Relaxed point defects in Ca2SnO4 (Pbam)

Each is one defect in a periodic cell, named by the atoms that it adds and removes. Nearby atoms may have rearranged, and its site needn't be the most stable one. Unless it was free, the lattice is the bulk crystal's, which may come from another functional.

Sr in place of one Ca atom (Ca23O48Sn12Sr, charge +2), loosely relaxed in r2SCAN:
84
Lattice="5.7442 -9.7152 0 5.7442 9.7152 0 5.7442 0 9.7996" pbc="T T T"
O 7.363 -4.375 0.032
Ca 2.554 -1.792 0.018
Ca 8.989 1.769 0.008
Ca 5.393 6.723 0.001
O 4.133 4.326 0.053
O 1.584 1.083 0.775
O 7.671 -7.351 1.552
Sn 8.677 -4.709 1.603
O 3.653 -2.974 1.641
O 9.452 -2.872 1.622
O 6.545 -1.886 1.617
Sn 5.764 -0.007 1.608
O 5.008 1.874 1.632
O 7.817 3.006 1.628
Sn 8.587 4.879 1.638
O 6.58 7.956 1.603
O 10.587 1.849 1.704
Sn 11.438 0.032 1.801
O 7.282 -4.555 3.111
O 9.866 -5.369 3.165
Ca 5.339 -3.126 3.241
O 4.445 -0.491 3.226
O 7.058 0.453 3.246
Ca 6.124 3.106 3.248
Ca 6.084 -6.687 3.307
Ca 11.104 -3.052 3.277
Ca 8.204 -1.712 3.267
O 10.155 -0.497 3.346
Ca 3.287 1.628 3.275
Ca 8.963 1.781 3.303
O 9.907 4.385 3.26
O 7.286 5.347 3.26
Ca 8.217 7.953 3.295
O 12.758 0.435 3.421
O 9.367 -3.034 4.841
Sn 5.745 -0.016 4.83
O 7.83 -6.752 4.857
Sn 8.612 -4.901 4.871
O 6.522 -1.892 4.88
O 12.235 -1.911 4.925
O 4.955 1.851 4.881
O 10.684 1.861 4.929
O 7.814 2.998 4.902
Sn 8.609 4.858 4.886
O 9.403 6.718 4.889
Sn 11.475 -0.019 4.982
O 4.376 -0.534 6.431
Ca 8.976 -7.941 6.496
O 9.92 -5.342 6.507
O 7.302 -4.381 6.491
Ca 11.068 -3.13 6.53
Ca 8.224 -1.771 6.507
Ca 13.917 -1.83 6.522
O 7.001 0.47 6.509
Ca 9.019 1.743 6.525
Ca 6.15 3.069 6.492
Ca 11.889 3.111 6.517
O 9.944 4.413 6.524
Ca 11.083 6.602 6.502
O 10.166 -0.478 6.571
O 12.82 0.426 6.56
O 7.321 5.336 6.551
Sn 5.586 -0.056 7.985
O 10.671 -7.897 8.111
Sn 8.59 -4.837 8.139
O 9.387 -2.977 8.147
O 10.799 1.887 8.119
O 7.89 2.978 8.128
Sn 8.646 4.86 8.132
O 12.273 -1.903 8.179
O 6.597 -1.758 8.21
Sn 11.523 -0.011 8.162
O 13.587 3 8.152
O 9.443 6.731 8.192
Ca 9.248 1.874 9.718
Sr 11.814 -6.54 9.754
O 9.84 -5.258 9.787
Ca 11.093 -3.075 9.796
Ca 13.977 -1.712 9.777
O 10.195 -0.442 9.772
O 16.082 -0.427 9.793
O 12.836 0.443 9.795
Ca 11.945 3.154 9.792
O 13.016 5.371 9.783

Sr in place of one Ca atom (Ca63O128Sn32Sr), relaxed in r2SCAN:
224
Lattice="11.4883 -9.7152 0 11.4883 9.7152 0 0 -9.7152 13.0662" pbc="T T T"
Sr 11.875 -6.577 -0.001
O 9.861 -5.265 0.001
O 15.681 -5.318 0
O 7.274 -4.376 0
O 13.096 -4.33 0
Ca 5.328 -3.084 0
Ca 11.07 -3.058 0.001
Ca 16.835 -3.093 0
Ca 2.462 -1.76 0
Ca 8.203 -1.754 0.001
Ca 13.956 -1.775 0
Ca 19.698 -1.771 0
O 4.434 -0.465 0
O 10.182 -0.471 0.001
O 15.922 -0.471 0
O 21.661 -0.48 -0.001
O 1.295 0.462 -0.001
O 7.051 0.469 0
O 12.795 0.469 0
O 18.533 0.464 0
Ca 20.478 1.744 0
Ca 3.283 1.756 0
Ca 9.02 1.762 0
Ca 14.759 1.761 0
Ca 6.151 3.096 0
Ca 11.89 3.097 0
Ca 17.624 3.104 0
O 9.923 4.388 0
O 15.658 4.392 0
O 7.312 5.326 0
O 13.049 5.327 0
Ca 11.082 6.613 -0.001
Sn 11.474 -9.735 1.64
O 7.826 -6.723 1.632
Sn 8.586 -4.839 1.64
Sn 14.386 -4.847 1.646
O 3.644 -2.979 1.635
O 9.382 -2.968 1.641
O 15.156 -2.973 1.643
O 6.52 -1.87 1.636
O 12.266 -1.87 1.637
O 18.013 -1.873 1.635
Sn 5.744 0.003 1.636
Sn 11.49 0.004 1.635
Sn 17.227 -0.002 1.635
O 4.968 1.875 1.634
O 10.708 1.876 1.633
O 16.449 1.873 1.633
O 7.837 2.984 1.633
O 13.578 2.985 1.633
Sn 8.618 4.857 1.635
Sn 14.356 4.86 1.634
O 9.396 6.73 1.634
O 12.264 7.832 1.635
O 10.665 -7.88 1.675
O 13.636 -6.73 1.677
O 10.179 -10.205 3.282
O 12.788 -9.25 3.266
Ca 9.005 -7.957 3.277
Ca 14.769 -7.962 3.278
Ca 6.141 -6.618 3.267
Ca 11.893 -6.633 3.284
Ca 17.637 -6.617 3.269
O 4.176 -5.323 3.265
O 9.921 -5.322 3.258
O 15.686 -5.31 3.283
O 7.297 -4.384 3.276
O 13.057 -4.388 3.266
O 18.801 -4.388 3.267
Ca 5.335 -3.089 3.267
Ca 11.083 -3.096 3.266
Ca 16.834 -3.092 3.274
Ca 2.466 -1.76 3.269
Ca 8.212 -1.753 3.271
Ca 13.958 -1.76 3.269
Ca 19.701 -1.767 3.268
O 4.437 -0.468 3.27
O 10.181 -0.463 3.266
O 15.922 -0.467 3.27
O 7.052 0.471 3.27
O 12.795 0.471 3.267
O 18.535 0.466 3.266
Ca 9.019 1.765 3.266
Ca 14.761 1.763 3.266
Ca 11.891 3.096 3.266
O 9.925 4.389 3.268
O 13.05 5.326 3.267
Ca 11.083 6.617 3.272
O 12.269 -11.592 4.904
Sn 11.486 -9.72 4.904
O 4.963 -7.84 4.899
O 10.707 -7.844 4.906
O 16.455 -7.839 4.904
O 7.833 -6.728 4.902
O 13.582 -6.73 4.906
Sn 2.87 -4.856 4.899
Sn 8.617 -4.857 4.899
Sn 14.362 -4.855 4.904
Sn 20.105 -4.858 4.902
O 3.649 -2.982 4.9
O 9.395 -2.983 4.9
O 15.139 -2.98 4.905
O 20.884 -2.985 4.904
O 6.523 -1.871 4.902
O 12.267 -1.874 4.898
O 18.013 -1.872 4.903
Sn 5.745 0.002 4.903
Sn 11.488 0 4.899
Sn 17.231 0.002 4.9
O 10.708 1.875 4.899
O 7.837 2.984 4.9
O 13.58 2.984 4.898
Ca 11.086 -12.811 6.536
Ca 8.214 -11.478 6.533
Ca 13.957 -11.476 6.534
O 10.18 -10.184 6.538
O 15.925 -10.181 6.534
O 7.052 -9.246 6.531
O 12.795 -9.247 6.535
Ca 9.018 -7.952 6.536
Ca 14.762 -7.952 6.537
Ca 6.145 -6.616 6.533
Ca 11.891 -6.62 6.538
Ca 17.634 -6.616 6.534
O 4.179 -5.324 6.529
O 9.924 -5.326 6.531
O 15.667 -5.324 6.538
O 21.413 -5.326 6.536
O 1.563 -4.389 6.532
O 7.31 -4.388 6.533
O 13.052 -4.389 6.534
O 18.798 -4.388 6.533
Ca 5.341 -3.095 6.531
Ca 11.086 -3.096 6.53
Ca 16.829 -3.095 6.535
Ca 8.213 -1.763 6.534
Ca 13.957 -1.761 6.533
O 10.179 -0.47 6.528
O 15.925 -0.466 6.532
O 7.052 0.469 6.536
O 12.795 0.468 6.531
Ca 9.018 1.763 6.53
Ca 14.762 1.762 6.529
Ca 11.891 3.095 6.528
O 9.395 -12.698 8.167
O 15.139 -12.695 8.162
O 6.523 -11.587 8.165
O 12.267 -11.589 8.168
Sn 5.745 -9.713 8.163
Sn 11.488 -9.715 8.168
Sn 17.231 -9.714 8.167
O 4.967 -7.84 8.162
O 10.708 -7.84 8.168
O 16.451 -7.839 8.167
O 2.094 -6.731 8.16
O 7.837 -6.731 8.166
O 13.58 -6.731 8.168
O 19.322 -6.728 8.164
Sn 2.873 -4.855 8.163
Sn 8.617 -4.858 8.165
Sn 14.359 -4.856 8.168
Sn 20.105 -4.857 8.168
O 9.396 -2.986 8.162
O 15.138 -2.982 8.167
O 6.524 -1.873 8.164
O 12.269 -1.878 8.162
Sn 11.485 -0.006 8.161
O 10.706 1.87 8.16
Ca 11.893 -16.349 9.781
O 9.921 -15.037 9.809
O 13.057 -14.103 9.8
Ca 11.082 -12.812 9.801
Ca 8.213 -11.469 9.796
Ca 13.958 -11.476 9.798
O 4.437 -10.184 9.797
O 10.181 -10.178 9.8
O 15.922 -10.182 9.797
O 7.052 -9.244 9.797
O 12.795 -9.244 9.799
O 18.535 -9.249 9.801
Ca 3.281 -7.963 9.788
Ca 9.02 -7.951 9.8
Ca 14.761 -7.952 9.801
Ca 20.493 -7.958 9.789
Ca 6.149 -6.618 9.798
Ca 11.891 -6.619 9.801
Ca 17.63 -6.618 9.8
O 4.197 -5.31 9.783
O 9.925 -5.327 9.798
O 15.665 -5.323 9.802
O 7.312 -4.388 9.799
O 13.05 -4.389 9.799
O 18.786 -4.384 9.791
Ca 5.346 -3.093 9.792
Ca 11.083 -3.099 9.794
Ca 16.824 -3.089 9.8
Ca 8.212 -1.768 9.798
Ca 13.954 -1.761 9.797
O 10.178 -0.491 9.783
O 12.788 0.465 9.798
Sn 8.586 -14.554 11.427
Sn 14.387 -14.563 11.42
O 9.382 -12.684 11.427
O 15.156 -12.689 11.424
O 6.52 -11.585 11.431
O 12.266 -11.586 11.43
O 18.013 -11.589 11.432
Sn 5.744 -9.712 11.431
Sn 11.49 -9.711 11.432
Sn 17.227 -9.717 11.432
O 22.153 -7.88 11.391
O 4.968 -7.841 11.432
O 10.708 -7.839 11.434
O 16.449 -7.842 11.434
O 2.148 -6.73 11.387
O 7.837 -6.732 11.433
O 13.578 -6.731 11.434
O 19.315 -6.724 11.435
Sn 8.618 -4.859 11.432
Sn 14.356 -4.855 11.433
O 9.396 -2.986 11.432
O 15.132 -2.98 11.432
O 12.264 -1.884 11.43
Sn 11.474 -0.02 11.425
